Relaxed structures from a DFT study of Cl on P's site in In4AsP3 (P-43m)

They can include metastable forms and reference structures, such as a clean host or a free molecule. Learned potentials proposed many of the starting structures, and made any amorphous part.

A periodic cell (As12ClIn48P35, charge +1, atomic moments summing to 0.5 μB), relaxed in r2SCAN+rVV10:
96
Lattice="5.9341 11.8683 5.9341 5.9341 5.9341 -11.8683 -5.9341 11.8683 -5.9341" pbc="T T T"
P 2.968 11.869 -14.811
P -0.009 14.832 -14.819
In 1.454 16.318 -13.353
In 4.415 13.334 -13.301
As -0.086 17.925 -11.977
As -0.011 11.877 -11.854
P 2.953 14.865 -11.866
As 5.914 5.955 -11.833
P 3.036 20.741 -11.807
As 5.936 23.751 -11.848
As 5.865 11.77 -11.747
In 1.495 13.408 -10.374
In 7.404 13.368 -10.358
In 4.419 16.313 -10.361
In -1.522 16.363 -10.405
In 1.451 19.314 -10.381
In 4.219 10.297 -10.277
In 4.469 22.243 -10.306
In 7.447 25.249 -10.336
P -0.015 8.909 -8.89
Cl 6.504 8.94 -8.923
P -2.965 11.891 -8.892
P 0.005 14.9 -8.948
P 5.933 14.854 -8.902
P 2.937 17.82 -8.932
P 8.911 17.8 -8.888
P 5.948 20.758 -8.877
P 2.96 23.744 -8.896
P 2.903 11.913 -8.84
In 4.202 7.534 -7.526
In -1.466 13.415 -7.502
In 4.391 19.317 -7.458
In 1.439 10.392 -7.402
In 4.431 13.408 -7.448
In 1.515 16.309 -7.447
In 7.439 16.308 -7.434
In 1.503 22.243 -7.429
In 7.426 22.245 -7.431
In 4.41 25.249 -7.425
In 7.75 10.579 -7.236
P -2.898 14.889 -5.981
As 5.875 17.784 -5.962
P 2.956 2.98 -5.927
As -0.013 5.941 -5.927
P -2.971 8.909 -5.911
P 2.897 8.954 -5.879
As -0.057 11.895 -5.905
As 5.917 11.861 -5.945
P 2.955 14.832 -5.934
P 8.9 14.843 -5.932
As 0.024 17.823 -5.934
P 8.843 20.715 -5.948
P 2.967 20.783 -5.933
In -4.115 13.178 -4.621
In 1.488 7.422 -4.392
In -1.472 10.3 -4.388
In 4.429 10.354 -4.399
In 1.508 13.367 -4.429
In 7.435 13.383 -4.422
In -1.448 16.306 -4.418
In 4.401 16.291 -4.42
In 10.351 16.279 -4.399
In 1.522 19.327 -4.418
In 7.358 19.282 -4.445
In 4.416 22.237 -4.417
P -0.006 2.975 -2.964
P 2.963 11.867 -2.963
P 0.032 14.845 -2.954
P 5.905 14.821 -2.973
P 2.965 17.811 -2.956
P 8.818 17.763 -3.007
P -2.881 17.877 -2.994
P 0.035 20.812 -2.963
P 2.953 5.933 -2.938
P 0 8.854 -2.901
P 5.931 8.906 -2.947
P -2.901 11.819 -2.906
In 1.46 4.442 -1.485
In 4.42 7.442 -1.493
In 1.518 10.351 -1.498
In -1.449 13.385 -1.495
In 4.413 13.373 -1.495
In 1.517 16.316 -1.483
In 7.396 16.27 -1.493
In 4.415 19.321 -1.495
In -1.448 19.374 -1.492
In 1.52 22.26 -1.483
P 2.957 8.884 0.019
As 0.025 11.863 0.015
As 5.924 11.875 0.009
P 2.967 14.841 0.013
In 4.421 10.359 1.511
In 1.52 13.378 1.522
In 7.436 13.383 1.512
In 4.416 16.305 1.517
In 4.429 13.389 4.418

A periodic cell (As12ClIn48P35), relaxed in r2SCAN+rVV10:
96
Lattice="5.9341 11.8683 5.9341 5.9341 5.9341 -11.8683 -5.9341 11.8683 -5.9341" pbc="T T T"
P 2.977 11.858 -14.792
P -0.008 14.836 -14.81
In 1.424 16.357 -13.33
In 4.448 13.246 -13.216
In 1.911 22.495 -13.113
As -0.182 18.047 -12.112
As -0.015 11.874 -11.857
P 2.95 14.857 -11.889
As 5.916 5.959 -11.817
P 3.072 20.736 -11.762
As 5.946 23.751 -11.831
As 5.789 11.61 -11.603
In -1.516 16.426 -10.471
In 7.375 13.298 -10.374
In 1.511 13.4 -10.384
In 4.413 16.29 -10.369
In 1.414 19.283 -10.437
In 7.451 19.293 -10.344
In 4.492 22.239 -10.274
In 7.46 25.249 -10.313
In 4.231 9.948 -9.937
P 0.008 14.932 -9.008
P 2.921 17.813 -8.96
P 0.005 8.893 -8.894
Cl 7.014 8.951 -8.949
P -2.954 11.883 -8.903
P 2.89 11.886 -8.875
P 5.928 14.823 -8.915
P 8.912 17.783 -8.878
P 5.964 20.746 -8.861
P 2.953 23.74 -8.892
In 4.208 7.84 -7.836
In -1.433 13.432 -7.56
In 4.403 13.372 -7.48
In 1.511 16.302 -7.464
In 4.374 19.305 -7.481
In 1.431 10.417 -7.38
In 7.427 16.281 -7.444
In 10.343 19.33 -7.427
In 1.49 22.229 -7.439
In 7.437 22.233 -7.408
In 4.404 25.251 -7.425
As 5.91 11.841 -5.96
P -2.854 14.876 -6.028
As 5.846 17.754 -5.983
P 2.948 2.981 -5.927
P -2.964 8.895 -5.91
P 2.887 8.919 -5.903
As -0.097 11.889 -5.898
P 2.94 14.807 -5.949
P 8.902 14.847 -5.92
As 0.023 17.809 -5.937
P 8.843 20.725 -5.931
P 2.966 20.775 -5.939
In -4.007 13.108 -4.68
In 7.354 19.241 -4.483
In 1.506 7.403 -4.403
In -1.439 10.234 -4.358
In 4.407 10.322 -4.427
In 1.492 13.346 -4.437
In 7.42 13.371 -4.432
In -1.459 16.298 -4.415
In 4.383 16.266 -4.432
In 10.335 16.298 -4.372
In 1.522 19.314 -4.426
In 4.43 22.219 -4.419
P -0.009 2.965 -2.951
P 5.925 8.887 -2.964
P 2.958 11.847 -2.97
P 0.025 14.834 -2.953
P 5.9 14.812 -2.974
P 2.963 17.797 -2.957
P 8.813 17.775 -2.981
P -2.83 17.919 -2.975
P 0.064 20.824 -2.963
P 2.943 5.907 -2.929
P 0.021 8.78 -2.861
P -2.862 11.765 -2.905
In 4.417 7.429 -1.502
In 1.522 10.327 -1.494
In -1.459 13.375 -1.493
In 4.404 13.358 -1.504
In 1.509 16.307 -1.479
In 7.395 16.275 -1.501
In 4.424 19.314 -1.505
In -1.413 19.408 -1.475
In 1.531 22.274 -1.47
In 1.43 4.445 -1.438
P 2.949 8.849 0.032
As 0.025 11.845 0.015
As 5.918 11.862 0.009
P 2.961 14.825 0.014
As 5.913 17.794 0.012
In 4.412 10.341 1.512
In 7.431 13.381 1.516
In 4.411 16.292 1.524

A periodic cell (As6ClIn24P17, charge +2), relaxed in HSE06:
48
Lattice="-5.9341 -5.9341 5.9341 -5.9341 5.9341 5.9341 -5.9341 0 -11.8683" pbc="T T T"
In -7.628 1.342 -7.277
P -8.869 -2.926 -5.957
As -11.84 -0.002 -5.942
As -5.879 0.01 -5.949
P -8.929 3.006 -5.922
In -10.162 -4.605 -4.612
In -7.381 -1.512 -4.431
In -10.379 1.52 -4.415
Cl -11.879 -2.979 -2.972
P -8.867 0.011 -3.02
P -2.965 -0.001 -2.971
P -11.866 2.981 -2.972
P -5.924 2.958 -2.962
P -14.868 0.011 -2.924
In -7.383 -4.414 -1.517
In -4.408 -1.506 -1.505
In -13.355 1.522 -1.532
In -7.426 1.51 -1.504
In -10.343 4.402 -1.517
In -10.162 -1.334 -1.344
P -8.869 -3.003 0.005
As -11.898 0.002 0.001
As -5.934 -0.013 -0.014
As -0.056 0.007 0.001
P -8.898 2.954 -0.01
In -10.349 -4.415 1.532
In -13.349 -1.532 1.528
In -7.427 -1.498 1.508
In -10.339 1.499 1.507
In -4.484 1.516 1.508
In -7.457 4.427 1.497
P -3 -0.007 2.929
P -5.938 -2.976 2.952
P -14.798 -0.008 2.998
P -8.9 -0.018 2.963
P -11.834 2.968 2.956
P -5.966 2.966 2.969
In -7.451 -4.411 4.394
In -10.372 -1.498 4.42
In -4.45 -1.528 4.397
In -7.461 1.499 4.422
In -4.484 4.421 4.422
P -8.932 -3.004 5.922
As -11.868 -0.012 5.938
P -8.902 2.955 5.935
In -7.633 -1.345 7.279
In -10.374 1.508 7.427
In -7.458 4.402 7.445

A periodic cell (As6ClIn24P17, charge +1, net moment 1 μB), relaxed in HSE06:
48
Lattice="-5.9341 -5.9341 5.9341 -5.9341 5.9341 5.9341 -5.9341 0 -11.8683" pbc="T T T"
In -7.68 1.603 -7.546
As -5.992 0.13 -6.087
P -8.82 -2.933 -5.989
P -9 2.996 -5.899
As -11.976 -0.128 -5.799
In -10.069 -4.632 -4.642
In -7.363 -1.451 -4.495
In -10.428 1.466 -4.431
Cl -11.305 -2.952 -2.989
P -2.985 -0.009 -2.989
P -8.817 0.065 -3.034
P -11.859 2.989 -2.984
In -13.33 1.516 -1.56
In -4.426 -1.502 -1.508
In -7.413 1.57 -1.524
In -10.379 4.46 -1.519
In -10.034 -1.301 -1.33
P -8.821 -3.007 0.033
As -11.869 -0.027 -0.031
As -5.983 -0.017 -0.027
P -8.919 2.984 -0.025
As -0.088 0.039 0.052
In -10.374 -4.454 1.461
In -13.335 -1.582 1.487
In -1.563 -1.523 1.548
In -10.35 1.502 1.487
In -4.514 1.479 1.5
In -7.456 4.403 1.517
In -7.416 -1.51 1.551
P -11.817 -2.975 2.941
P -11.842 2.993 2.92
P -5.948 -2.988 2.992
P -14.743 -0.053 2.973
P -8.901 0.003 2.964
P -3.087 -0.05 2.958
P -5.975 2.938 3.005
In -7.492 -4.415 4.405
In -10.373 -1.478 4.413
In -13.312 1.527 4.392
In -4.507 -1.527 4.488
In -7.45 1.452 4.489
In -4.532 4.449 4.467
P -8.994 -3.021 5.908
As -11.881 -0.01 5.942
P -8.915 2.962 5.938
In -10.385 1.515 7.436
In -7.687 -1.615 7.555
P -8.984 0.034 8.977

A periodic cell (As6ClIn24P17), relaxed in HSE06:
48
Lattice="-5.9341 -5.9341 5.9341 -5.9341 5.9341 5.9341 -5.9341 0 -11.8683" pbc="T T T"
In -7.694 1.907 -7.858
In -10.468 -1.494 -7.317
As -6.076 0.248 -6.218
P -8.787 -2.938 -6.029
P -9.029 2.955 -5.926
As -12.076 -0.25 -5.661
In -10.001 -4.676 -4.698
In -7.352 -1.392 -4.566
In -10.46 1.432 -4.465
In -4.46 1.446 -4.533
In -13.635 -1.916 -4.018
P -8.789 0.105 -3.05
P -5.931 -2.914 -3.046
P -3 -0.005 -2.994
P -11.854 2.99 -3.004
Cl -10.824 -3.023 -2.914
In -7.404 -4.399 -1.569
In -13.335 1.496 -1.614
In -4.44 -1.504 -1.512
In -7.406 1.613 -1.541
In -10.417 4.505 -1.521
In -9.94 -1.245 -1.288
As -11.873 -0.041 -0.053
As -6.018 -0.02 -0.037
P -8.938 3.003 -0.034
P -8.785 -2.998 0.072
As -0.128 0.06 0.082
In -13.34 -1.646 1.444
In -10.367 1.506 1.477
In -4.528 1.457 1.486
In -7.46 4.385 1.541
In -7.399 -1.512 1.598
In -1.608 -1.506 1.59
P -11.784 -2.977 2.916
P -14.708 -0.104 2.942
P -5.939 -2.984 3.034
P -8.905 0.022 2.974
P -3.119 -0.034 3.007
P -5.986 2.911 3.038
In -7.536 -4.389 4.425
In -10.38 -1.467 4.417
In -4.561 4.475 4.499
In -7.439 1.404 4.563
P -9.025 -2.989 5.922
As -11.91 -0.004 5.939
P -8.93 2.964 5.95
In -10.403 1.51 7.448
P -9.01 0.014 8.954

A periodic cell (As6ClIn24P17, charge +4), relaxed in HSE06:
48
Lattice="-5.9341 -5.9341 5.9341 -5.9341 5.9341 5.9341 -5.9341 0 -11.8683" pbc="T T T"
In -7.748 1.134 -7.163
P -8.757 -2.872 -6.084
As -11.798 0.017 -5.988
P -9.008 2.971 -6.006
As -5.957 -0.019 -5.774
In -10.012 -4.724 -5.09
In -10.388 1.505 -4.398
In -7.428 -1.586 -4.316
P -8.9 0.005 -2.993
P -2.976 -0.01 -2.96
P -11.826 3.035 -3.028
P -5.962 2.967 -2.913
Cl -10.938 -3.864 -2.556
In -13.323 1.548 -1.689
In -4.417 -1.486 -1.488
In -7.481 1.511 -1.485
In -7.404 -4.288 -1.374
In -10.484 4.426 -1.412
In -10.039 -1.233 -1.166
As -5.949 0.013 -0.031
As -11.931 0.096 -0.014
P -8.945 2.987 -0.027
P -8.852 -2.927 0.184
In -13.066 -1.876 1.149
In -4.486 1.545 1.448
In -10.346 1.547 1.549
In -7.498 4.436 1.486
In -10.351 -4.412 1.599
In -7.373 -1.411 1.592
P -5.924 -2.969 2.941
P -3.007 0.005 2.862
P -6 2.941 2.892
P -8.903 0.042 2.976
P -11.845 2.952 3.023
P -15.316 0.525 3.246
In -7.456 -4.386 4.341
In -4.439 -1.522 4.336
In -4.515 4.397 4.268
In -10.396 -1.428 4.383
In -7.454 1.543 4.424
P -8.965 -2.989 5.84
As -6.021 5.868 5.805
As -11.919 -0.013 5.927
P -8.905 2.975 5.926
In -7.78 -1.186 7.05
In -10.408 1.539 7.374
In -7.459 4.409 7.42
P -8.948 0.031 8.876

A periodic cell (As6ClIn24P17, charge -2), relaxed in HSE06:
48
Lattice="-5.9341 -5.9341 5.9341 -5.9341 5.9341 5.9341 -5.9341 0 -11.8683" pbc="T T T"
In -7.148 1.557 -7.934
In -10.322 -1.687 -7.405
In -10.349 4.43 -7.32
P -8.771 2.817 -6.111
As -5.988 -0.045 -6.012
P -8.968 -3.145 -5.836
As -11.735 -5.86 -5.747
In -7.449 -1.587 -4.529
In -10.304 1.56 -4.49
In -4.46 1.359 -4.45
In -10.553 -4.105 -3.797
P -8.789 0.039 -3.045
P -11.844 2.931 -2.997
P -5.886 2.908 -3.009
P -5.986 -2.966 -2.908
P -2.961 -0.07 -2.942
Cl -12.202 -1.449 -2.72
In -4.445 -1.542 -1.47
In -13.381 1.539 -1.52
In -7.395 1.516 -1.511
In -10.332 4.367 -1.489
In -10.07 -1.268 -1.323
P -8.897 -3.074 -0.002
As -5.949 -0.02 0.037
P -8.892 2.896 0.045
As -11.856 0.042 0.092
In -13.398 -1.628 1.433
In -7.489 -1.551 1.517
In -7.43 4.387 1.505
In -4.415 1.411 1.624
In -10.393 1.528 1.614
P -14.842 -0.15 2.899
P -6.06 -3.006 3.016
P -3.011 -0.17 3.008
P -8.917 -0.032 2.998
P -5.9 2.988 2.982
In -13.432 1.376 4.335
In -10.374 -1.583 4.43
In -7.417 1.512 4.377
In -7.395 -4.583 4.512
As -5.881 0.008 5.84
As -11.883 -0.028 5.916
P -8.907 2.916 5.924
P -8.927 -3.065 5.959
In -7.792 -1.147 7.142
In -10.491 1.58 7.435
In -7.428 4.414 7.409
P -9.077 0.111 8.916

A periodic cell (As6ClIn24P17, charge -4), relaxed in HSE06:
48
Lattice="-5.9341 -5.9341 5.9341 -5.9341 5.9341 5.9341 -5.9341 0 -11.8683" pbc="T T T"
In -7.337 1.532 -8.092
In -10.398 -1.606 -7.313
As -6.091 0.035 -6.055
P -8.802 2.858 -6.12
P -9 -3.12 -5.822
As -11.933 -0.093 -5.825
In -7.467 -1.562 -4.519
In -4.511 1.424 -4.519
In -10.335 1.561 -4.543
In -13.243 -2.148 -4.415
In -10.925 -4.079 -4.035
P -14.693 -0.104 -3.058
P -3.025 -0.108 -3.068
P -8.82 0.079 -3.024
P -11.841 2.957 -3.007
P -5.983 -2.873 -2.855
Cl -11.977 -1.861 -1.89
In -7.383 1.589 -1.586
In -16.217 -1.466 -1.512
In -13.414 1.552 -1.537
In -10.382 4.495 -1.537
In -4.433 -1.48 -1.431
In -9.939 -0.943 -0.995
P -8.857 -3.007 0.037
As -17.775 -0.001 -0.001
As -6.018 0.003 0.009
P -8.901 2.98 -0.037
As -11.876 0.29 0.264
In -13.475 -1.53 1.413
In -4.429 1.445 1.497
In -7.394 4.383 1.452
In -7.39 -1.598 1.579
In -10.303 1.699 1.701
P -11.859 -2.933 2.839
P -14.924 0.02 2.847
P -3.136 -0.242 2.894
P -5.888 2.97 2.945
P -5.95 -3.083 3.029
P -8.844 0.019 2.977
In -10.396 -1.501 4.34
In -13.439 1.43 4.338
In -7.514 -4.594 4.383
In -7.316 1.473 4.457
P -9.07 -3.104 5.722
As -11.855 0.023 5.904
P -8.909 2.891 5.891
In -7.438 4.382 7.368
In -10.29 1.442 7.507

A periodic cell (As6ClIn24P17, charge -3, net moment 1 μB), relaxed in HSE06:
48
Lattice="-5.9341 -5.9341 5.9341 -5.9341 5.9341 5.9341 -5.9341 0 -11.8683" pbc="T T T"
P -8.921 -0.098 -8.867
In -7.018 1.446 -7.84
In -10.334 4.424 -7.374
In -10.281 -1.607 -7.342
P -8.725 2.852 -6.139
As -5.902 -0.077 -5.896
As -11.699 -5.868 -5.775
P -8.962 -3.116 -5.797
In -7.471 -1.541 -4.462
In -10.265 1.628 -4.493
In -13.34 4.451 -4.454
In -4.41 1.429 -4.385
In -10.58 -4.146 -3.765
P -8.865 0.057 -3.02
P -11.85 2.957 -2.977
P -5.945 2.954 -3.01
P -5.991 -3.007 -2.921
P -2.945 -0.046 -2.886
Cl -12.657 -1.668 -2.697
In -10.075 -1.941 -1.858
In -4.453 -1.562 -1.495
In -7.442 1.513 -1.519
In -10.311 4.386 -1.491
In -13.335 1.509 -1.44
As -11.684 -0.126 -0.148
As -5.95 -0.017 0.01
P -8.805 -3.059 0.14
P -8.895 2.911 0.055
In -13.346 -1.498 1.347
In -10.473 1.465 1.498
In -7.45 4.412 1.523
In -7.484 -1.469 1.573
In -4.422 1.436 1.576
P -14.798 -0.097 2.94
P -8.954 0.033 3.003
P -5.912 2.981 2.964
P -6.04 -2.889 3.088
In -10.389 -1.569 4.404
In -7.433 1.541 4.393
In -7.361 -4.53 4.538
In -13.403 1.396 4.45
P -8.93 -3.016 5.94
As -5.891 0.066 5.884
P -8.911 2.955 5.949
As -11.841 -0.033 5.968
In -7.898 -1.02 7.113
In -10.543 1.682 7.465
P -9.132 0.236 8.929

A periodic cell (As6ClIn24P17, charge -1, net moment 1 μB), relaxed in HSE06:
48
Lattice="-5.9341 -5.9341 5.9341 -5.9341 5.9341 5.9341 -5.9341 0 -11.8683" pbc="T T T"
In -7.603 1.873 -7.847
As -6.063 0.204 -6.174
P -8.813 -2.941 -6.031
P -9.016 2.96 -5.94
As -12.054 -0.18 -5.726
In -10.024 -4.696 -4.716
In -7.364 -1.417 -4.549
In -4.457 1.435 -4.514
In -10.454 1.468 -4.488
In -13.409 -1.939 -4.033
P -8.8 0.114 -3.052
P -5.946 -2.932 -3.031
P -3.002 -0.023 -2.986
P -11.878 2.979 -3.002
Cl -10.632 -3.13 -2.794
In -7.449 -4.393 -1.568
In -13.377 1.485 -1.631
In -4.455 -1.513 -1.504
In -7.4 1.606 -1.542
In -10.427 4.481 -1.521
In -9.942 -1.215 -1.261
As -11.897 -0.032 -0.049
As -6.012 -0.014 -0.021
P -8.937 2.992 -0.034
P -8.787 -2.978 0.105
As -0.139 0.039 0.058
In -13.348 -1.661 1.444
In -10.377 1.5 1.483
In -4.5 1.476 1.485
In -7.457 4.405 1.513
In -7.397 -1.499 1.626
In -1.626 -1.516 1.58
P -11.781 -2.976 2.919
P -14.72 -0.121 2.936
P -5.953 -2.993 3.046
P -8.91 0.037 2.99
P -3.118 -0.044 2.999
P -5.975 2.953 2.995
In -7.564 -4.384 4.438
In -10.375 -1.471 4.439
In -4.537 -1.483 4.527
In -7.399 1.457 4.521
In -4.528 4.485 4.469
P -9.002 -2.958 5.945
As -11.921 0.02 5.92
P -8.94 2.95 5.937
In -10.405 1.5 7.461
P -8.976 -0.024 8.894

A periodic cell (As6ClIn24P17, charge +2), relaxed in DD-RSH-CAM:
48
Lattice="-5.9341 -5.9341 5.9341 -5.9341 5.9341 5.9341 -5.9341 0 -11.8683" pbc="T T T"
In -7.628 1.342 -7.277
P -8.869 -2.926 -5.957
As -11.84 -0.002 -5.942
As -5.879 0.01 -5.949
P -8.929 3.006 -5.922
In -10.162 -4.605 -4.612
In -7.381 -1.512 -4.431
In -10.379 1.52 -4.415
Cl -11.879 -2.979 -2.972
P -8.867 0.011 -3.02
P -2.965 -0.001 -2.971
P -11.866 2.981 -2.972
P -5.924 2.958 -2.962
P -14.868 0.011 -2.924
In -7.383 -4.414 -1.517
In -4.408 -1.506 -1.505
In -13.355 1.522 -1.532
In -7.426 1.51 -1.504
In -10.343 4.402 -1.517
In -10.162 -1.334 -1.344
P -8.869 -3.003 0.005
As -11.898 0.002 0.001
As -5.934 -0.013 -0.014
As -0.056 0.007 0.001
P -8.898 2.954 -0.01
In -10.349 -4.415 1.532
In -13.349 -1.532 1.528
In -7.427 -1.498 1.508
In -10.339 1.499 1.507
In -4.484 1.516 1.508
In -7.457 4.427 1.497
P -3 -0.007 2.929
P -5.938 -2.976 2.952
P -14.798 -0.008 2.998
P -8.9 -0.018 2.963
P -11.834 2.968 2.956
P -5.966 2.966 2.969
In -7.451 -4.411 4.394
In -10.372 -1.498 4.42
In -4.45 -1.528 4.397
In -7.461 1.499 4.422
In -4.484 4.421 4.422
P -8.932 -3.004 5.922
As -11.868 -0.012 5.938
P -8.902 2.955 5.935
In -7.633 -1.345 7.279
In -10.374 1.508 7.427
In -7.458 4.402 7.445

A periodic cell (As6ClIn24P17, charge +1, net moment 1 μB), relaxed in DD-RSH-CAM:
48
Lattice="-5.9341 -5.9341 5.9341 -5.9341 5.9341 5.9341 -5.9341 0 -11.8683" pbc="T T T"
In -7.675 1.617 -7.56
As -5.998 0.139 -6.096
P -8.82 -2.93 -5.987
P -8.999 2.996 -5.902
As -11.983 -0.137 -5.79
In -10.071 -4.626 -4.636
In -7.36 -1.448 -4.498
In -10.429 1.465 -4.435
Cl -11.305 -2.953 -2.989
P -2.985 -0.009 -2.99
P -8.818 0.064 -3.038
P -11.856 2.99 -2.986
In -13.331 1.519 -1.562
In -4.425 -1.502 -1.508
In -7.415 1.571 -1.527
In -10.381 4.462 -1.518
In -10.036 -1.307 -1.337
P -8.824 -3.011 0.033
As -11.873 -0.032 -0.037
As -5.986 -0.017 -0.028
P -8.921 2.983 -0.025
As -0.092 0.044 0.058
In -10.376 -4.457 1.46
In -13.336 -1.584 1.489
In -10.353 1.498 1.484
In -4.512 1.48 1.501
In -7.456 4.4 1.519
In -7.417 -1.513 1.552
In -1.564 -1.524 1.551
P -11.814 -2.975 2.942
P -11.841 2.995 2.917
P -5.945 -2.988 2.992
P -14.743 -0.054 2.975
P -8.9 0.005 2.962
P -3.085 -0.048 2.961
P -5.973 2.937 3.008
In -7.493 -4.413 4.403
In -10.37 -1.477 4.414
In -13.312 1.529 4.39
In -4.508 -1.525 4.49
In -7.448 1.449 4.491
In -4.534 4.452 4.47
P -8.991 -3.019 5.911
As -11.883 -0.01 5.943
P -8.913 2.962 5.937
In -10.381 1.515 7.437
In -7.682 -1.629 7.571
P -8.982 0.031 8.979

A periodic cell (As6ClIn24P17), relaxed in DD-RSH-CAM:
48
Lattice="-5.9341 -5.9341 5.9341 -5.9341 5.9341 5.9341 -5.9341 0 -11.8683" pbc="T T T"
In -7.684 1.907 -7.859
In -10.47 -1.493 -7.312
As -6.082 0.252 -6.224
P -8.785 -2.936 -6.029
P -9.03 2.95 -5.929
As -12.083 -0.255 -5.655
In -10.002 -4.671 -4.694
In -7.351 -1.39 -4.568
In -10.462 1.43 -4.467
In -4.462 1.442 -4.535
In -13.625 -1.917 -4.016
P -8.789 0.106 -3.054
P -5.931 -2.913 -3.049
P -2.999 -0.005 -2.996
P -11.851 2.992 -3.006
Cl -10.826 -3.023 -2.914
In -7.406 -4.396 -1.572
In -13.335 1.498 -1.618
In -4.439 -1.504 -1.513
In -7.408 1.617 -1.544
In -10.418 4.507 -1.52
In -9.941 -1.249 -1.292
As -11.879 -0.046 -0.057
As -6.022 -0.02 -0.039
P -8.941 3.004 -0.034
P -8.786 -3.001 0.073
As -0.134 0.066 0.089
In -13.341 -1.652 1.443
In -10.371 1.503 1.474
In -4.524 1.456 1.485
In -7.459 4.38 1.544
In -7.399 -1.515 1.601
In -1.611 -1.506 1.595
P -11.778 -2.977 2.915
P -14.707 -0.106 2.943
P -5.935 -2.986 3.036
P -8.903 0.026 2.972
P -3.119 -0.032 3.015
P -5.981 2.908 3.041
In -7.538 -4.387 4.423
In -10.378 -1.463 4.417
In -4.563 4.479 4.503
In -7.436 1.403 4.564
P -9.023 -2.983 5.924
As -11.915 -0.003 5.94
P -8.927 2.965 5.949
In -10.401 1.51 7.446
P -9.008 0.012 8.952

A periodic cell (As6ClIn24P17, charge +4), relaxed in DD-RSH-CAM:
48
Lattice="-5.9341 -5.9341 5.9341 -5.9341 5.9341 5.9341 -5.9341 0 -11.8683" pbc="T T T"
In -7.737 1.151 -7.175
P -8.754 -2.864 -6.085
As -11.793 0.011 -5.982
P -9.011 2.979 -6.009
As -5.956 -0.015 -5.774
In -10.009 -4.72 -5.091
In -10.385 1.509 -4.399
In -7.425 -1.588 -4.313
P -8.907 -0.001 -2.997
P -2.976 -0.01 -2.959
P -11.821 3.039 -3.03
P -5.967 2.971 -2.907
Cl -10.935 -3.868 -2.562
In -13.323 1.554 -1.693
In -4.415 -1.487 -1.487
In -7.487 1.507 -1.49
In -7.405 -4.29 -1.376
In -10.48 4.427 -1.413
In -10.055 -1.245 -1.176
As -5.95 0.013 -0.033
As -11.941 0.097 -0.015
P -8.944 2.985 -0.029
P -8.855 -2.928 0.184
In -13.083 -1.863 1.164
In -4.487 1.547 1.448
In -10.347 1.544 1.545
In -7.5 4.434 1.486
In -10.353 -4.408 1.604
In -7.373 -1.412 1.592
P -5.922 -2.97 2.94
P -3.004 0.011 2.858
P -6.003 2.939 2.892
P -8.901 0.044 2.976
P -11.841 2.948 3.024
P -15.314 0.523 3.244
In -7.455 -4.385 4.34
In -4.436 -1.52 4.332
In -4.52 4.399 4.267
In -10.392 -1.429 4.383
In -7.451 1.54 4.429
P -8.962 -2.991 5.842
As -6.025 5.87 5.81
As -11.919 -0.017 5.927
P -8.905 2.973 5.927
In -7.765 -1.204 7.069
In -10.406 1.534 7.376
In -7.461 4.408 7.422
P -8.945 0.027 8.881

A periodic cell (As6ClIn24P17, charge -2), relaxed in DD-RSH-CAM:
48
Lattice="-5.9341 -5.9341 5.9341 -5.9341 5.9341 5.9341 -5.9341 0 -11.8683" pbc="T T T"
P -8.936 -0.168 -8.85
In -7.145 1.567 -7.948
In -10.315 -1.695 -7.4
In -10.345 4.43 -7.313
P -8.762 2.805 -6.124
As -5.998 -0.036 -6.022
P -8.975 -3.162 -5.824
As -11.718 -5.848 -5.733
In -7.456 -1.589 -4.535
In -10.3 1.565 -4.492
In -4.462 1.356 -4.45
In -10.554 -4.089 -3.783
P -8.789 0.038 -3.05
P -11.845 2.929 -2.997
P -5.886 2.911 -3.013
P -5.993 -2.96 -2.908
P -2.96 -0.072 -2.941
Cl -12.208 -1.445 -2.719
In -4.444 -1.543 -1.468
In -13.383 1.536 -1.519
In -7.397 1.519 -1.514
In -10.334 4.369 -1.492
In -10.073 -1.28 -1.335
P -8.899 -3.079 -0.003
As -5.949 -0.016 0.039
P -8.896 2.895 0.044
As -11.854 0.038 0.091
In -13.404 -1.633 1.427
In -7.493 -1.552 1.517
In -7.429 4.386 1.504
In -4.41 1.411 1.632
In -10.396 1.53 1.619
P -14.854 -0.147 2.883
P -6.063 -3.002 3.022
P -8.918 -0.031 3
P -5.896 2.993 2.985
In -13.439 1.374 4.326
In -10.37 -1.588 4.432
In -7.413 1.511 4.377
In -7.39 -4.588 4.516
As -5.873 0.004 5.842
As -11.883 -0.025 5.911
P -8.902 2.915 5.925
P -8.922 -3.072 5.962
In -7.793 -1.148 7.144
In -10.494 1.585 7.437
In -7.424 4.418 7.41
P -9.081 0.111 8.918

A periodic cell (As6ClIn24P17, charge -4), relaxed in DD-RSH-CAM:
48
Lattice="-5.9341 -5.9341 5.9341 -5.9341 5.9341 5.9341 -5.9341 0 -11.8683" pbc="T T T"
In -7.335 1.533 -8.095
In -10.395 -1.61 -7.303
As -6.102 0.04 -6.059
P -8.796 2.847 -6.131
P -9.007 -3.136 -5.813
As -11.937 -0.097 -5.814
In -7.471 -1.567 -4.522
In -4.513 1.422 -4.52
In -10.334 1.565 -4.544
In -13.24 -2.15 -4.412
In -10.924 -4.076 -4.03
P -14.682 -0.112 -3.068
P -3.025 -0.112 -3.071
P -8.824 0.074 -3.03
P -11.84 2.955 -3.003
P -5.987 -2.867 -2.85
Cl -11.979 -1.862 -1.889
In -7.386 1.59 -1.594
In -16.208 -1.464 -1.512
In -13.419 1.55 -1.539
In -10.384 4.501 -1.54
In -4.434 -1.476 -1.426
In -9.94 -0.941 -0.994
P -8.861 -3.012 0.031
As -17.763 0.005 0.005
As -6.022 0.01 0.014
P -8.905 2.979 -0.042
As -11.883 0.293 0.266
In -13.483 -1.533 1.406
In -7.393 4.379 1.449
In -4.422 1.448 1.503
In -7.393 -1.605 1.578
In -10.304 1.705 1.705
P -11.859 -2.927 2.834
P -14.934 0.026 2.833
P -3.131 -0.243 2.902
P -5.884 2.974 2.95
P -5.947 -3.084 3.034
P -8.839 0.021 2.975
In -10.393 -1.498 4.339
In -13.444 1.427 4.331
In -7.513 -4.597 4.383
In -7.313 1.473 4.46
P -9.063 -3.099 5.726
As -11.854 0.028 5.904
P -8.908 2.892 5.891
In -7.434 4.382 7.369
In -10.286 1.443 7.511
